Computed properties of Na2HCl (P4/mbm)

Na2HCl was derived from Cs2HCl (P4/mbm; itself a randomly generated crystal) by replacing Cs by Tl, then replacing Tl by Na.

Method
We optimised the atoms and lattice with plane-wave PBE in VASP, keeping the symmetry. We then ran the hybrid HSE06@PBE (GPAW) and r2SCAN (VASP) on the result. For comparison we relaxed it with the machine-learned potential PET-OMAD-S.

A machine-learned potential finds that this structure, once disturbed, distorts and gains at least 116 meV per atom.

Structure
The crystal is tetragonal (P4/mbm). Its primitive cell in extended XYZ format, in Å:
8
Lattice="0 4.7547 -4.7547 0 4.7547 4.7547 3.349 0 0" pbc="T T T"
H 0 2.377 -2.377
H 0 2.377 2.377
Cl 0 0 0
Cl 0 4.755 0
Na 1.674 5.5 2.377
Na 1.674 7.132 -0.746
Na 1.674 4.009 -2.377
Na 1.674 2.377 0.746

Na has 4 Cl at 3.00 and 2 H at 2.34 Å.

Stability
At 0 K, PBE finds it unstable, with imaginary vibration at the zone centre (down to 86i cm⁻¹).

Properties
Property | Method and value
Band gap (eV) | PBE gives 2.77, HSE06@PBE gives 3.74, r2SCAN gives 3.34
Formation energy (eV/atom) | PBE gives −0.858, PET-OMAD-S gives −0.878
Volume per atom (Å³) | PBE gives 18.93, PET-OMAD-S gives 18.10
Harmonic-mean electron mass (m_e) | PBE gives 0.462, r2SCAN gives 0.474
Harmonic-mean hole mass (m_e) | PBE gives 1.10, r2SCAN gives 1.12
Mean electronic permittivity | PBE gives 2.82
Highest TO phonon at Γ (cm⁻¹) | PBE gives 809, PET-OMAD-S gives 790

In PBE the gap is indirect; the valence edge is mainly H s and Cl p; the conduction edge is mainly Na s and Cl s.

Computing times, on virtual CPUs of a shared server
Method | k-points | One run
PBE (VASP) | 3×3×7 | not given
r2SCAN (VASP) | 3×3×7 | not given
HSE06@PBE (GPAW) | 2×2×4 | 30 s on 2 CPUs
PET-OMAD-S | n/a | under 1 s on 1 CPU
One run is the wall time to compute the 8-atom cell from scratch, at fixed geometry with those k-points, plus any analysis of its bands, orbitals and charges, which differs between methods.